Relaxed structures: I4/mcm BaTe2(112) on P63/mmc InSe(0001)

2 cells of BaTe2(112) on 10 of InSe(0001), with [11-1] along [1-100]; the film is strained by +2.9% and −1.2% in the plane and −0.4% along its normal. The learned potential PET-MAD placed the film on the substrate, for up to three pairs of terminations. DFT then relaxed up to 6 Å on each side of the interface, with the rest of the substrate held and the rest of the film rigid, and the same atoms of each slab alone.

The interface (28 Ba, 60 In, 60 Se and 56 Te atoms), relaxed in r2SCAN+rVV10:
204
Lattice="0 6.9726 0 -20.1282 0 0 0 0 60.48" pbc="T T F"
Se -20.122 2.33 6.994
Se -16.096 2.33 6.994
Se -12.07 2.33 6.994
Se -8.045 2.33 6.994
Se -4.019 2.33 6.994
Se -18.109 5.816 6.994
Se -14.083 5.816 6.994
Se -10.058 5.816 6.994
Se -6.032 5.816 6.994
Se -2.006 5.816 6.994
In -18.11 1.17 8.263
In -14.084 1.17 8.263
In -10.058 1.17 8.263
In -6.033 1.17 8.263
In -2.007 1.17 8.263
In -20.122 4.656 8.263
In -16.097 4.656 8.263
In -12.071 4.656 8.263
In -8.045 4.656 8.263
In -4.02 4.656 8.263
In -18.115 1.162 11.061
In -14.09 1.162 11.061
In -10.064 1.162 11.061
In -6.038 1.162 11.061
In -2.013 1.162 11.061
In -16.102 4.648 11.061
In -12.077 4.648 11.061
In -8.051 4.648 11.061
In -4.026 4.648 11.061
In 0 4.648 11.061
Se -16.102 2.324 12.329
Se -12.077 2.324 12.329
Se -8.051 2.324 12.329
Se -4.026 2.324 12.329
Se 0 2.324 12.329
Se -18.115 5.81 12.329
Se -14.09 5.81 12.329
Se -10.064 5.81 12.329
Se -6.038 5.81 12.329
Se -2.013 5.81 12.329
Se -18.115 1.162 15.458
Se -14.09 1.162 15.458
Se -10.064 1.162 15.458
Se -6.038 1.162 15.458
Se -2.013 1.162 15.458
Se -16.102 4.648 15.458
Se -12.077 4.648 15.458
Se -8.051 4.648 15.458
Se -4.026 4.648 15.458
Se 0 4.648 15.458
In -16.102 2.324 16.725
In -12.077 2.324 16.725
In -8.051 2.324 16.725
In -4.026 2.324 16.725
In 0 2.324 16.725
In -18.115 5.81 16.725
In -14.09 5.81 16.725
In -10.064 5.81 16.725
In -6.038 5.81 16.725
In -2.013 5.81 16.725
In -16.102 2.324 19.517
In -12.077 2.324 19.517
In -8.051 2.324 19.517
In -4.026 2.324 19.517
In 0 2.324 19.517
In -18.115 5.81 19.517
In -14.09 5.81 19.517
In -10.064 5.81 19.517
In -6.038 5.81 19.517
In -2.013 5.81 19.517
Se -18.115 1.162 20.784
Se -14.09 1.162 20.784
Se -10.064 1.162 20.784
Se -6.038 1.162 20.784
Se -2.013 1.162 20.784
Se -16.102 4.648 20.784
Se -12.077 4.648 20.784
Se -8.051 4.648 20.784
Se -4.026 4.648 20.784
Se 0 4.648 20.784
Se -16.102 2.324 23.913
Se -12.077 2.324 23.913
Se -8.051 2.324 23.913
Se -4.026 2.324 23.913
Se 0 2.324 23.913
Se -18.115 5.81 23.913
Se -14.09 5.81 23.913
Se -10.064 5.81 23.913
Se -6.038 5.81 23.913
Se -2.013 5.81 23.913
In -20.119 4.646 25.14
In -4.035 4.646 25.14
In -18.119 1.161 25.208
In -14.087 1.162 25.203
In -10.066 1.162 25.202
In -6.035 1.161 25.208
In -2.013 1.167 25.205
In -16.109 4.651 25.152
In -12.077 4.652 25.168
In -8.045 4.651 25.152
In -20.087 4.55 27.89
In -16.128 4.612 27.911
In -12.076 4.601 27.941
In -8.023 4.614 27.912
In -4.066 4.551 27.889
In -18.127 1.157 28.035
In -14.085 1.172 28.026
In -10.067 1.174 28.025
In -6.026 1.158 28.035
In -2.012 1.157 28.019
Se -2.012 5.692 29.089
Se -14.116 5.755 29.205
Se -10.037 5.758 29.205
Se -12.077 2.34 29.31
Se -4.018 2.319 29.301
Se -0.006 2.318 29.302
Se -16.104 2.35 29.271
Se -8.049 2.35 29.27
Se -18.13 5.755 29.251
Se -6.022 5.756 29.251
Te -2.035 0.171 31.927
Te -12.11 6.814 31.996
Te -15.626 0.766 32.524
Te -8.546 0.808 32.547
Te -5.774 1.159 32.547
Ba -9.566 4.401 32.55
Ba -19.604 4.793 32.532
Ba -4.572 4.767 32.543
Te -18.389 1.193 32.567
Ba -14.626 4.368 32.552
Te -2.012 2.435 33.522
Te -12.084 2.126 33.57
Te -17.196 3.893 34.916
Te -7.01 3.896 34.918
Ba -14.643 1.437 35.862
Ba -9.549 1.433 35.877
Ba -19.66 1.533 35.87
Ba -4.526 1.546 35.856
Te -13.498 4.937 35.875
Te -10.7 4.924 35.862
Te -3.427 5.082 35.881
Te -0.633 5.065 35.864
Te -17.118 6.01 36.764
Te -7.053 6.01 36.764
Te -12.108 0.855 38.302
Te -2.044 0.855 38.302
Te -18.523 1.888 39.214
Te -8.459 1.888 39.214
Te -15.742 1.953 39.194
Te -5.678 1.953 39.194
Ba -19.649 5.394 39.196
Ba -14.607 5.412 39.214
Ba -9.585 5.394 39.196
Ba -4.543 5.412 39.214
Te -12.085 2.978 40.11
Te -2.021 2.978 40.11
Te -17.14 4.795 41.647
Te -7.076 4.795 41.647
Ba -14.617 2.361 42.541
Ba -4.553 2.361 42.541
Te -10.71 5.893 42.539
Te -0.646 5.893 42.539
Ba -19.639 2.379 42.559
Ba -9.575 2.379 42.559
Te -13.491 5.828 42.559
Te -3.427 5.828 42.559
Te -17.118 6.918 43.455
Te -7.053 6.918 43.455
Te -12.108 1.763 44.992
Te -2.044 1.763 44.992
Te -18.523 2.795 45.905
Te -8.459 2.795 45.905
Te -15.742 2.861 45.884
Te -5.678 2.861 45.884
Ba -19.649 6.301 45.887
Ba -14.607 6.32 45.904
Ba -9.585 6.301 45.887
Ba -4.543 6.32 45.904
Te -12.085 3.886 46.8
Te -2.021 3.886 46.8
Te -17.14 5.703 48.338
Te -7.076 5.703 48.338
Te -13.491 6.767 49.224
Te -10.714 6.761 49.211
Te -3.427 6.767 49.224
Te -0.65 6.761 49.211
Ba -19.639 3.266 49.255
Ba -14.626 3.275 49.25
Ba -9.575 3.266 49.255
Ba -4.562 3.275 49.25
Te -17.133 0.843 50.167
Te -7.069 0.843 50.167
Te -12.1 2.656 51.741
Te -2.035 2.656 51.741
Ba -19.691 0.103 52.462
Ba -14.578 0.111 52.469
Ba -9.627 0.103 52.462
Ba -4.514 0.111 52.469
Te -18.536 3.639 52.632
Te -8.472 3.639 52.632
Te -15.736 3.654 52.631
Te -5.672 3.654 52.631
Te -12.1 4.834 53.469
Te -2.036 4.834 53.469

The strained slab of I4/mcm BaTe2(112) alone (28 Ba and 56 Te atoms), relaxed in r2SCAN+rVV10:
84
Lattice="0 6.9726 0 -20.1282 0 0 0 0 35.84" pbc="T T F"
Te -12.098 6.765 7.067
Te -2.034 6.763 7.071
Te -18.521 1.01 7.882
Te -15.72 0.997 7.869
Te -8.456 1.016 7.885
Te -5.655 0.992 7.867
Ba -19.645 4.548 7.995
Ba -14.601 4.543 8.007
Ba -4.537 4.539 8.007
Ba -9.581 4.553 7.995
Te -12.083 2.027 8.74
Te -2.019 2.026 8.742
Te -17.131 3.805 10.327
Te -7.069 3.805 10.327
Ba -19.642 1.377 11.212
Ba -14.608 1.391 11.202
Ba -9.578 1.379 11.213
Ba -4.545 1.39 11.201
Te -13.486 4.878 11.272
Te -10.699 4.859 11.254
Te -3.422 4.877 11.272
Te -0.635 4.858 11.255
Te -17.114 5.933 12.142
Te -7.05 5.933 12.142
Te -12.105 0.777 13.68
Te -2.041 0.777 13.68
Te -18.52 1.81 14.592
Te -8.456 1.81 14.592
Te -15.739 1.875 14.572
Te -5.675 1.875 14.572
Ba -19.646 5.316 14.574
Ba -14.604 5.334 14.592
Ba -9.582 5.316 14.574
Ba -4.54 5.334 14.592
Te -12.082 2.9 15.488
Te -2.018 2.9 15.488
Te -17.137 4.717 17.025
Te -7.073 4.717 17.025
Ba -19.636 2.302 17.937
Ba -14.614 2.284 17.919
Ba -9.572 2.302 17.937
Ba -4.55 2.284 17.919
Te -13.488 5.75 17.937
Te -10.707 5.815 17.917
Te -3.424 5.75 17.937
Te -0.643 5.815 17.917
Te -17.114 6.84 18.833
Te -7.05 6.84 18.833
Te -12.105 1.685 20.37
Te -2.041 1.685 20.37
Te -18.52 2.718 21.283
Te -8.456 2.718 21.283
Te -15.739 2.783 21.262
Te -5.675 2.783 21.262
Ba -19.646 6.224 21.265
Ba -14.604 6.242 21.282
Ba -9.582 6.224 21.265
Ba -4.54 6.242 21.282
Te -12.082 3.808 22.178
Te -2.018 3.808 22.178
Te -17.137 5.625 23.716
Te -7.073 5.625 23.716
Ba -19.636 3.188 24.633
Ba -14.623 3.197 24.628
Ba -9.571 3.188 24.633
Ba -4.559 3.197 24.628
Te -13.488 6.689 24.603
Te -10.711 6.683 24.589
Te -3.424 6.689 24.603
Te -0.647 6.683 24.589
Te -17.13 0.766 25.545
Te -7.066 0.766 25.545
Te -12.096 2.579 27.119
Te -2.032 2.579 27.119
Ba -19.687 0.026 27.84
Ba -14.575 0.034 27.848
Ba -9.623 0.026 27.84
Ba -4.511 0.034 27.848
Te -18.533 3.561 28.011
Te -15.733 3.576 28.009
Te -8.469 3.561 28.011
Te -5.668 3.576 28.009
Te -12.097 4.757 28.847
Te -2.033 4.757 28.847
